Relaxed structures from a DFT study of interstitial H near the interface of amorphous Al2O3 on amorphous In3GaZn2O8

They can include metastable forms and reference structures, such as a clean host or a free molecule. Learned potentials proposed many of the starting structures, and made any amorphous part.

A periodic cell (Al52Ga10HIn30O158Zn20, net moment 1 μB), relaxed in r2SCAN:
271
Lattice="11 0 0 0 11 0 0 0 26.1985" pbc="T T T"
O 0.357 10.128 0.197
O 10.026 4.782 0.341
O 7.522 9.433 0.263
In 8.236 3.604 0.483
Zn 3.599 0.391 0.745
In 2.692 3.717 0.664
O 5.594 7.105 0.651
Zn 6.879 0.218 0.77
Ga 5.789 5.172 0.897
O 5.825 3.101 1.063
In 3.508 7.469 1.072
In 9.4 9.144 1.071
O 1.348 7.792 1.151
Zn 0.055 2.579 1.544
O 3.961 5.223 1.46
In 0.151 6.118 1.473
O 3.287 9.747 1.701
O 9.208 2.29 1.756
O 7.439 5.1 1.758
O 3.302 2.04 1.945
Zn 1.365 9.775 1.933
O 1.11 4.107 2.22
O 9.546 7.425 2.345
O 5.864 0.093 2.463
O 0.857 0.873 2.532
O 8.867 10.483 2.609
In 5.37 2.127 2.787
Zn 8.441 5.911 3.107
O 3.83 7.413 3.12
Ga 10.352 0.158 3.445
H 5.957 6.011 3.447
Ga 2.333 1.563 3.48
Zn 4.287 5.309 3.474
In 4.276 9.518 3.55
Zn 8.897 2.744 3.575
O 0.275 9.491 3.636
O 0.614 6.562 3.659
O 7.194 1.968 3.957
O 9.522 4.503 4.073
Ga 10.255 7.815 4.111
O 4.834 3.564 4.18
In 7.271 10.733 4.197
O 3.49 0.378 4.322
In 0.734 4.489 4.303
Zn 2.344 7.172 4.342
O 6.076 9.028 4.416
O 10.051 1.476 4.641
O 2.763 5.33 4.825
O 1.784 2.636 4.878
In 6.389 7.025 4.874
O 8.573 7.125 4.86
O 2.956 8.751 5.3
Zn 1.202 9.547 5.401
In 6.332 2.908 5.641
O 8.8 10.137 5.65
O 6.95 5.035 5.831
O 10.847 8.134 5.915
O 6.344 0.552 6.025
Zn 4.323 0.549 6.062
In 9.061 4.865 6.163
In 3.127 3.96 6.266
O 0.229 4.877 6.323
In 9.206 1.008 6.519
Zn 1.165 1.644 6.503
O 5.137 6.927 6.505
O 4.512 2.437 6.614
O 8.144 2.911 6.771
In 8.928 8.425 6.926
O 1.077 10.708 6.896
Zn 0.426 6.608 7.069
In 3.862 8.323 7.205
Zn 5.892 5.425 7.438
O 10.602 2.131 7.467
O 9.379 6.41 7.649
O 4.289 10.364 7.656
O 2.136 2.825 7.755
O 1.783 7.795 7.91
O 7.169 8.728 8.013
In 6.445 10.761 8.009
O 4.172 4.704 8.158
Ga 0.926 9.5 8.25
O 8.388 0.537 8.421
In 4.011 2.535 8.719
O 10.176 9.125 8.806
O 5.956 1.704 8.929
In 7.798 2.749 8.881
O 6.854 4.771 9.014
In 0.397 3.012 9.126
Zn 8.652 5.589 9.277
O 4.347 8.095 9.325
O 9.462 3.844 9.725
Zn 2.295 7.524 9.864
O 1.808 9.668 9.869
In 3.96 10.153 9.922
O 3.236 1.106 10.048
In 6.556 8.181 9.956
In 4.829 5.166 10.135
In 9.239 0.056 10.238
O 6.099 10.234 10.209
O 10.841 1.321 10.36
O 1.851 3.722 10.413
O 8.509 7.193 10.418
Ga 10.168 8.032 10.364
O 0.545 6.895 10.642
Zn 1.47 0.423 10.705
O 4.647 3.215 10.76
Zn 5.965 1.619 10.945
O 7.953 1.661 10.906
O 3.21 6.299 11.09
O 6.018 6.498 11.179
O 9.859 9.496 11.539
Ga 3.003 2.705 11.582
In 9.234 2.947 11.871
In 1.444 5.287 11.865
O 3.723 9.544 12.039
Zn 7.873 6.364 12.147
In 4.484 7.489 12.315
O 2.082 1.262 12.354
O 10.849 3.992 12.435
O 7.936 4.508 12.591
O 5.288 1.226 12.704
O 6.251 8.583 12.665
Zn 5.508 10.348 12.824
O 2.9 4.043 12.861
O 9.994 1.372 13.297
Ga 9.911 8.941 13.319
O 8.69 7.542 13.499
Ga 0.809 1.415 13.627
O 0.615 8.359 13.735
In 2.439 9.465 13.667
O 0.917 5.643 14.035
O 3.386 7.523 14.016
Ga 5.872 2.047 14.217
O 5.667 3.891 14.246
Al 10.952 4.21 14.163
Al 7.518 4.2 14.28
Zn 3.826 4.466 14.384
O 7.685 2.398 14.47
In 7.118 8.488 14.582
O 1.278 10.928 14.606
O 0.911 2.861 14.748
O 6.334 10.435 14.684
O 9.386 9.901 14.829
O 9.423 4.489 15.005
Al 0.739 7.074 14.957
In 9.12 1.057 15.22
O 7.26 5.69 15.346
O 3.041 9.373 15.736
O 5.223 1.555 15.934
O 4.022 5.748 15.907
Al 8.951 5.954 15.945
O 10.191 7.237 15.858
Al 3.618 7.62 15.863
O 5.596 7.661 15.933
O 1.899 6.874 16.237
Al 6.123 0.046 16.301
O 2.98 3.507 16.295
Al 9.742 8.94 16.32
Al 1.792 10.505 16.298
Al 5.746 5.83 16.383
Al 1.202 2.627 16.509
O 8.056 8.437 16.622
O 10.364 2.046 16.695
Al 2.345 5.176 16.703
O 7.809 0.371 16.798
O 2.024 1.129 16.901
Al 4.51 2.847 16.965
O 0.615 4.301 17.041
O 0.251 9.707 16.961
O 5.711 4.158 17.218
Al 9.756 3.563 17.409
O 5.465 9.825 17.391
O 8.864 5.142 17.518
Al 6.507 8.255 17.483
O 8.017 2.863 17.823
O 3.829 7.733 17.861
O 6.595 6.389 17.955
Al 7.243 4.436 18.102
O 2.553 10.239 18.225
Al 4.053 9.389 18.343
Al 7.888 1.21 18.352
O 4.17 2.011 18.458
O 2.515 5.289 18.46
Al 2.501 1.123 18.732
Al 0.8 9.616 18.7
O 1.399 2.577 18.833
Al 2.674 6.954 18.948
Al 1.073 4.371 19.107
O 6.437 0.586 19.162
O 10.16 3.492 19.205
O 1.293 7.992 19.166
O 6.797 8.537 19.233
O 10.123 9.095 19.309
O 9.298 0.885 19.379
O 10.996 5.755 19.445
O 0.757 0.216 19.577
Al 10.853 1.856 19.562
Al 7.178 6.809 19.683
O 7.474 4.724 19.858
Al 10.632 7.437 19.928
Al 5.032 1.522 19.963
Al 9.401 5.044 19.975
O 8.884 6.81 20.052
O 4.491 9.342 20.129
Al 6.343 9.976 20.284
Al 9.444 10.363 20.29
O 3.308 0.864 20.407
O 3.387 6.784 20.547
O 5.881 6.375 20.831
O 5.875 2.801 20.95
O 1.759 4.338 20.938
O 7.928 10.213 21.074
O 0.384 1.922 21.303
Al 6.082 4.613 21.266
Al 4.794 7.76 21.274
O 5.506 0.323 21.371
Al 0.917 0.207 21.488
O 2.022 9.818 21.546
Al 3.743 10.454 21.489
Al 2.908 5.502 21.645
O 0.134 7.409 21.635
O 9.793 4.651 21.67
O 10.371 10.421 21.765
O 6.154 8.748 21.947
Al 1.302 3.116 22.145
O 4.334 4.569 22.169
Al 6.453 1.596 22.289
Al 1.666 8.162 22.398
O 8.125 2.16 22.607
Al 0.122 5.748 22.567
O 3.61 8.296 22.566
O 7.159 4.807 22.742
Al 7.519 9.554 22.66
Al 8.707 3.894 22.832
O 1.901 6.328 22.831
O 2.736 2.405 22.958
O 3.922 10.889 23.31
O 0.987 0.433 23.441
O 0.623 4.082 23.401
Al 4.118 3.381 23.467
O 8.945 8.899 23.497
Al 10.416 10.023 23.466
O 6.945 0.033 23.551
O 5.55 2.348 23.642
Al 2.621 0.885 23.88
O 9.999 5.939 23.915
O 0.715 8.822 23.867
O 4.999 6.41 24.06
Al 6.542 5.7 24.162
Al 4.114 7.867 24.185
Al 8.55 1.564 24.286
Al 5.36 10.733 24.344
Al 9.253 7.386 24.447
O 9.238 3.323 24.46
O 9.801 0.343 24.588
O 7.553 7.031 24.839
O 5.361 9.031 24.819
Al 10.853 4.102 25.025
O 3.982 3.374 25.238
O 2.794 8.032 25.331
Al 0.49 0.717 25.367
O 6.528 4.458 25.416
Al 5.691 2.569 25.524
O 2.312 0.736 25.566
Al 1 8.457 25.625
O 7.464 1.787 25.684
O 5.173 0.722 25.801
O 0.384 2.451 25.815
O 10.235 7.833 25.838
Al 6.538 8.143 25.819
O 1.279 5.054 25.873

A periodic cell (Al52Ga10HIn30O158Zn20, charge +1), relaxed in HSE06:
271
Lattice="11 0 0 0 11 0 0 0 26.1985" pbc="T T T"
O 7.564 9.459 0.21
O 0.307 10.092 0.187
In 8.245 3.498 0.383
Zn 3.59 0.312 0.717
In 2.591 3.7 0.665
O 5.57 7.169 0.655
Zn 6.919 0.205 0.756
O 9.197 5.144 1.088
Ga 5.735 5.273 1.052
In 3.486 7.502 1.07
O 1.334 7.797 1.122
In 9.396 9.173 1.074
O 5.995 3.151 1.156
In 10.937 6.246 1.253
O 3.848 5.231 1.378
Zn 0.041 2.305 1.581
O 9.181 2.244 1.713
O 3.298 9.678 1.726
O 3.392 1.984 1.848
Zn 1.357 9.752 1.956
O 5.938 0.009 2.423
O 9.436 7.52 2.364
O 1.336 3.468 2.478
O 0.888 0.703 2.596
O 8.877 10.5 2.619
In 5.343 1.969 2.751
O 6.534 5.606 2.795
Zn 8.482 5.691 2.801
O 3.86 7.302 3.129
Ga 2.278 1.729 3.39
Zn 3.911 5.28 3.354
O 0.553 6.427 3.5
Ga 10.356 0.042 3.55
Zn 8.869 2.642 3.55
H 5.844 4.275 3.599
O 0.248 9.378 3.637
In 4.277 9.519 3.563
O 5.059 3.758 3.922
O 7.123 1.943 3.958
O 9.463 4.425 4.061
Ga 10.205 7.692 4.077
O 3.675 0.556 4.163
In 7.285 10.665 4.186
In 0.649 4.393 4.277
Zn 2.252 7.147 4.267
O 6.102 8.932 4.285
O 10.038 1.441 4.641
In 6.429 6.901 4.623
O 2.652 5.28 4.837
O 1.813 2.583 4.981
O 8.546 7.098 4.952
O 2.928 8.761 5.183
Zn 1.143 9.465 5.407
O 8.829 10.139 5.629
In 6.371 2.81 5.705
O 6.885 4.949 5.702
O 10.847 8.02 5.852
O 6.356 0.532 6.014
Zn 4.314 0.582 6.006
In 9.005 4.895 6.095
O 5.106 6.876 6.242
O 0.216 4.834 6.288
In 2.928 4.019 6.401
In 9.231 0.988 6.55
O 4.466 2.531 6.488
Zn 1.186 1.579 6.559
O 8.17 2.91 6.784
In 8.905 8.354 6.839
O 1.062 10.647 6.873
Zn 0.391 6.556 7.08
In 3.901 8.281 7.073
Zn 5.832 5.432 7.306
O 10.618 2.089 7.501
O 4.312 10.318 7.535
O 9.359 6.348 7.623
O 2.128 2.768 7.846
O 1.804 7.761 7.832
O 7.159 8.693 7.909
In 6.455 10.727 7.984
O 4.122 4.728 8.11
Ga 0.924 9.448 8.233
O 8.378 0.522 8.438
In 4.034 2.504 8.678
O 10.181 9.048 8.737
O 5.963 1.708 8.882
In 7.79 2.756 8.878
O 6.798 4.795 8.913
In 0.348 2.977 9.182
O 4.379 8.033 9.167
Zn 8.613 5.569 9.257
O 9.416 3.825 9.747
Zn 2.261 7.504 9.795
In 6.548 8.118 9.821
O 1.834 9.621 9.826
In 3.978 10.065 9.84
O 3.327 1.013 9.956
In 4.784 5.206 10.068
O 6.098 10.151 10.124
In 9.229 0.103 10.271
O 10.901 1.239 10.324
Ga 10.126 8.04 10.329
O 1.78 3.793 10.414
O 8.477 7.184 10.386
O 0.507 6.909 10.613
Zn 1.577 0.425 10.66
O 4.585 3.247 10.696
Zn 5.912 1.634 10.916
O 7.934 1.695 10.908
O 3.189 6.339 11.043
O 5.977 6.526 11.116
O 9.813 9.498 11.51
Ga 2.957 2.853 11.584
In 9.147 3 11.941
In 1.381 5.358 11.859
O 3.715 9.537 12.008
Zn 7.82 6.448 12.157
O 2.099 1.374 12.291
In 4.462 7.488 12.298
O 10.81 4.006 12.433
O 7.901 4.584 12.624
O 5.339 1.22 12.694
O 6.202 8.545 12.739
O 2.903 4.185 12.843
Zn 5.491 10.333 12.836
O 10.012 1.41 13.29
Ga 9.902 8.978 13.31
O 8.672 7.603 13.508
Ga 0.834 1.466 13.585
O 0.607 8.404 13.739
In 2.452 9.453 13.66
O 0.853 5.7 13.994
O 3.392 7.536 14.013
Ga 5.898 2.048 14.208
Al 10.936 4.242 14.157
O 5.664 3.889 14.269
Al 7.495 4.238 14.306
O 7.71 2.431 14.427
Zn 3.834 4.487 14.402
In 7.107 8.518 14.612
O 1.355 10.983 14.551
O 0.928 2.906 14.726
O 6.345 10.469 14.692
O 9.414 9.955 14.825
O 9.424 4.513 15.032
Al 0.728 7.109 14.953
In 9.138 1.1 15.209
O 7.262 5.717 15.377
O 3.046 9.392 15.727
O 5.252 1.589 15.934
O 4.038 5.786 15.929
O 10.185 7.275 15.86
Al 3.62 7.643 15.863
Al 8.958 5.982 15.959
O 5.607 7.696 15.965
O 1.902 6.885 16.216
Al 6.144 0.081 16.306
O 3.005 3.545 16.279
Al 9.753 8.983 16.307
Al 1.811 10.55 16.261
Al 5.754 5.875 16.419
Al 1.21 2.664 16.486
O 8.064 8.5 16.627
O 10.373 2.094 16.674
Al 2.366 5.207 16.713
O 7.825 0.434 16.789
O 2.032 1.167 16.884
O 0.278 9.743 16.931
Al 4.541 2.892 16.954
O 0.642 4.329 17.045
O 5.731 4.203 17.241
Al 9.773 3.604 17.407
O 5.489 9.868 17.407
O 8.887 5.186 17.539
Al 6.527 8.296 17.501
O 8.038 2.918 17.839
O 3.829 7.774 17.87
O 6.617 6.432 17.981
Al 7.264 4.489 18.124
O 2.576 10.29 18.216
Al 7.911 1.262 18.343
Al 4.067 9.429 18.338
O 4.194 2.058 18.447
O 2.528 5.325 18.464
Al 2.533 1.165 18.707
Al 0.821 9.647 18.668
O 1.421 2.601 18.832
Al 2.687 6.987 18.956
Al 1.087 4.396 19.096
O 6.462 0.648 19.166
O 10.192 3.525 19.2
O 1.313 8.033 19.172
O 6.805 8.575 19.256
O 10.138 9.118 19.266
O 9.32 0.919 19.362
O 0.024 5.783 19.466
O 0.768 0.232 19.567
Al 10.878 1.884 19.551
Al 7.204 6.847 19.702
O 7.49 4.784 19.884
Al 10.651 7.471 19.918
Al 5.059 1.59 19.955
Al 9.424 5.073 19.982
O 8.912 6.843 20.061
O 4.513 9.408 20.134
Al 9.467 10.386 20.246
Al 6.362 10.044 20.278
O 3.344 0.921 20.392
O 3.414 6.814 20.551
O 1.806 4.356 20.931
O 5.918 6.441 20.884
O 5.882 2.894 20.957
O 7.958 10.243 21.057
O 0.422 1.933 21.29
Al 6.119 4.691 21.324
Al 4.806 7.817 21.277
O 5.56 0.423 21.385
Al 0.932 0.217 21.456
Al 3.779 10.528 21.465
O 0.145 7.458 21.631
O 2.068 9.862 21.559
O 9.825 4.656 21.666
Al 2.926 5.536 21.655
O 10.392 10.424 21.725
O 6.134 8.844 21.967
Al 1.346 3.13 22.109
O 4.343 4.616 22.23
Al 6.469 1.751 22.273
Al 1.688 8.182 22.386
Al 0.107 5.783 22.541
O 3.607 8.286 22.577
Al 7.54 9.593 22.634
O 8.137 2.299 22.693
O 7.164 4.866 22.841
O 1.876 6.339 22.824
O 2.746 2.426 23
Al 8.791 4.077 22.984
O 3.968 10.928 23.28
O 0.986 0.44 23.421
O 0.652 4.076 23.385
Al 10.415 10.001 23.406
Al 4.119 3.415 23.514
O 8.949 8.903 23.461
O 7.037 0.088 23.578
O 5.564 2.401 23.687
O 9.848 5.926 23.803
Al 2.629 0.865 23.855
O 0.714 8.833 23.859
O 4.985 6.45 24.136
Al 8.442 1.412 24.224
Al 4.121 7.917 24.198
Al 6.524 5.755 24.25
Al 5.398 10.797 24.322
Al 9.221 7.398 24.414
O 9.792 0.31 24.535
O 9.31 3.402 24.616
O 5.364 9.1 24.815
O 7.537 7.101 24.85
Al 0.034 3.842 24.994
Al 0.497 0.602 25.301
O 3.982 3.38 25.297
O 2.797 8.078 25.332
O 2.315 0.594 25.523
O 7.438 1.771 25.645
Al 5.66 2.578 25.597
O 6.558 4.606 25.6
Al 1.012 8.477 25.608
O 5.176 0.746 25.809
O 0.421 2.299 25.838
O 10.243 7.772 25.817
Al 6.521 8.195 25.817
O 0.927 4.864 26.153

A periodic cell (Al52Ga10HIn30O158Zn20, charge +1), relaxed in HSE06:
271
Lattice="11 0 0 0 11 0 0 0 26.1985" pbc="T T T"
O 7.572 9.526 0.177
O 0.328 10.102 0.161
In 8.263 3.578 0.485
Zn 6.91 0.259 0.73
Zn 3.626 0.369 0.715
In 2.624 3.757 0.688
O 5.619 7.213 0.687
In 9.428 9.284 0.984
O 6.032 3.249 1.14
Ga 5.769 5.32 1.073
In 3.517 7.531 1.108
O 1.362 7.801 1.122
In 10.872 6.295 1.248
O 9.123 5.171 1.432
O 3.884 5.274 1.453
Zn 0.085 2.343 1.571
O 3.284 9.713 1.677
O 3.417 2 1.841
O 9.233 2.309 1.779
Zn 1.358 9.772 1.944
O 9.542 7.678 2.249
O 5.893 0.103 2.369
O 1.383 3.512 2.452
O 0.9 0.758 2.556
O 8.901 10.565 2.584
In 5.435 2.078 2.717
O 6.43 5.585 2.891
Zn 8.452 5.662 3.196
O 4.037 7.442 3.17
Ga 2.317 1.779 3.4
Zn 4.138 4.942 3.405
Ga 10.397 0.082 3.5
O 0.578 6.481 3.496
Zn 8.955 2.634 3.643
In 4.137 9.653 3.571
O 0.293 9.435 3.662
O 7.218 1.907 3.971
Ga 10.219 7.786 3.961
O 4.77 3.324 4.149
In 7.29 10.747 4.133
In 0.767 4.489 4.228
Zn 2.385 7.094 4.218
O 3.379 0.452 4.298
O 9.599 4.343 4.35
In 6.103 7.186 4.257
O 5.963 9.185 4.334
O 8.322 7.187 4.594
O 10.084 1.359 4.732
H 6.444 4.802 4.715
O 2.79 5.272 4.752
O 1.737 2.628 4.969
O 2.818 8.713 5.24
Zn 1.059 9.446 5.499
O 6.791 4.691 5.612
O 8.685 10.075 5.625
In 6.202 2.619 5.699
O 10.664 7.995 5.799
O 6.199 0.475 6.004
Zn 4.166 0.524 6.071
O 5.172 6.899 6.113
In 2.799 4.002 6.43
O 0.662 4.858 6.384
Zn 1.082 1.619 6.504
In 9.506 4.218 6.455
In 8.649 8.109 6.537
In 9.284 0.824 6.61
O 4.316 2.425 6.63
O 8.01 2.714 6.818
O 0.688 10.713 6.91
Zn 0.353 6.618 7.042
In 3.875 8.202 7.04
Zn 5.782 5.404 7.171
O 10.472 2.459 7.31
O 9.348 6.105 7.454
O 4.253 10.225 7.571
O 1.689 7.848 7.833
O 7.136 8.589 7.83
O 2.028 2.627 7.921
In 6.445 10.657 7.938
O 4.043 4.763 8.025
Ga 0.805 9.511 8.315
O 8.369 0.472 8.44
In 3.975 2.443 8.707
O 6.728 4.801 8.807
O 5.928 1.623 8.929
In 7.712 2.688 8.908
O 10.111 9.121 8.914
O 4.369 7.887 9.1
In 0.319 2.962 9.202
Zn 8.549 5.534 9.176
O 9.359 3.786 9.708
In 6.537 8.005 9.737
Zn 2.172 7.501 9.785
O 1.848 9.608 9.836
In 3.991 9.966 9.81
O 3.431 0.936 10.034
In 4.696 5.252 9.964
O 10.957 1.094 10.068
O 6.109 10.022 10.052
In 9.241 0.012 10.258
O 1.731 3.817 10.436
O 8.45 7.106 10.361
Ga 10.071 8.017 10.402
O 0.454 6.887 10.645
Zn 1.64 0.429 10.653
O 4.534 3.284 10.656
Zn 5.832 1.574 10.91
O 7.94 1.629 10.919
O 3.129 6.352 11.028
O 5.938 6.478 11.094
Ga 2.938 2.915 11.598
O 9.758 9.463 11.591
In 1.329 5.367 11.884
In 9.066 2.964 12.008
O 3.732 9.497 12.004
Zn 7.773 6.448 12.166
O 2.063 1.429 12.264
In 4.451 7.438 12.294
O 10.753 3.973 12.454
O 5.346 1.178 12.701
O 7.876 4.588 12.663
O 6.197 8.481 12.771
Zn 5.493 10.281 12.849
O 2.89 4.227 12.863
O 10.02 1.371 13.289
Ga 9.894 8.95 13.365
O 8.672 7.559 13.547
Ga 0.838 1.463 13.595
In 2.459 9.421 13.654
O 0.611 8.391 13.764
O 0.802 5.693 14
O 3.392 7.509 14.018
Ga 5.91 2.014 14.209
Al 10.91 4.223 14.178
O 5.657 3.852 14.298
Al 7.474 4.228 14.339
O 7.729 2.416 14.395
Zn 3.837 4.477 14.422
O 1.389 10.979 14.534
In 7.107 8.493 14.633
O 0.927 2.9 14.735
O 6.359 10.455 14.697
O 9.42 9.943 14.864
Al 0.726 7.096 14.972
O 9.418 4.484 15.102
In 9.154 1.086 15.219
O 7.255 5.705 15.404
O 3.063 9.386 15.72
O 5.271 1.579 15.942
O 4.045 5.783 15.942
O 10.194 7.272 15.889
Al 3.628 7.638 15.868
Al 8.95 5.996 15.982
O 5.61 7.692 15.982
O 1.911 6.88 16.219
Al 1.834 10.549 16.25
Al 6.161 0.072 16.314
O 3.019 3.542 16.282
Al 9.763 8.978 16.345
Al 5.751 5.877 16.448
Al 1.223 2.664 16.502
O 8.072 8.479 16.646
O 10.385 2.093 16.681
Al 2.376 5.204 16.719
O 7.84 0.434 16.793
O 2.053 1.165 16.874
O 0.302 9.747 16.927
Al 4.556 2.888 16.957
O 0.653 4.342 17.028
O 5.735 4.205 17.261
Al 9.78 3.627 17.373
O 5.505 9.866 17.415
Al 6.532 8.295 17.518
O 8.894 5.211 17.57
O 8.049 2.933 17.82
O 3.838 7.78 17.873
O 6.614 6.438 18.001
Al 7.271 4.497 18.138
O 2.598 10.297 18.215
Al 7.925 1.279 18.339
Al 4.082 9.432 18.345
O 4.209 2.062 18.452
O 2.538 5.332 18.468
Al 2.549 1.173 18.704
Al 0.843 9.663 18.662
O 1.436 2.617 18.8
Al 2.693 6.996 18.957
Al 1.093 4.41 19.091
O 6.476 0.668 19.159
O 10.211 3.544 19.175
O 1.324 8.049 19.171
O 6.819 8.588 19.266
O 10.149 9.14 19.251
O 9.338 0.939 19.353
O 0.791 0.254 19.547
Al 10.893 1.903 19.53
O 0.041 5.806 19.454
Al 7.216 6.861 19.715
O 7.503 4.798 19.893
Al 10.661 7.492 19.91
Al 5.08 1.613 19.968
Al 9.437 5.09 19.955
O 8.926 6.862 20.055
O 4.531 9.426 20.136
Al 9.483 10.407 20.24
Al 6.378 10.067 20.278
O 3.347 0.947 20.402
O 3.426 6.838 20.55
O 1.817 4.376 20.927
O 5.932 6.46 20.894
O 5.909 2.909 20.975
O 7.975 10.277 21.052
O 0.451 1.956 21.267
Al 6.138 4.707 21.336
Al 4.825 7.84 21.283
Al 0.965 0.241 21.432
O 5.575 0.447 21.378
O 2.09 9.877 21.545
Al 3.8 10.552 21.461
O 9.856 4.674 21.635
Al 2.937 5.559 21.649
O 0.151 7.484 21.625
O 10.421 10.453 21.708
O 6.154 8.872 21.972
Al 1.357 3.152 22.107
O 4.356 4.651 22.229
Al 6.514 1.763 22.307
Al 1.703 8.207 22.379
Al 0.112 5.804 22.508
O 3.623 8.298 22.582
Al 7.551 9.652 22.638
O 8.173 2.376 22.722
O 7.183 4.92 22.844
O 1.875 6.356 22.815
O 2.76 2.47 23.016
Al 8.832 4.186 23.006
O 3.986 10.957 23.267
O 1.008 0.471 23.401
O 0.644 4.096 23.38
Al 10.445 10.055 23.396
Al 4.136 3.463 23.522
O 8.972 8.962 23.453
O 7.026 0.15 23.554
O 5.59 2.468 23.691
O 9.79 5.931 23.738
Al 2.651 0.894 23.842
O 0.742 8.87 23.848
O 5.003 6.478 24.162
Al 4.138 7.943 24.205
Al 8.543 1.575 24.275
Al 6.551 5.806 24.254
Al 5.411 10.832 24.315
Al 9.236 7.438 24.367
O 9.823 0.369 24.538
O 9.332 3.442 24.663
O 7.558 7.163 24.836
O 5.369 9.137 24.823
Al 0.074 3.835 24.998
Al 0.54 0.617 25.295
O 4.013 3.455 25.31
O 2.821 8.071 25.34
O 2.347 0.597 25.504
Al 5.702 2.638 25.58
O 6.628 4.683 25.615
Al 1.045 8.468 25.596
O 7.478 1.848 25.676
O 5.2 0.812 25.781
O 0.464 2.308 25.83
O 10.281 7.763 25.758
Al 6.54 8.24 25.816
O 0.879 4.887 26.175
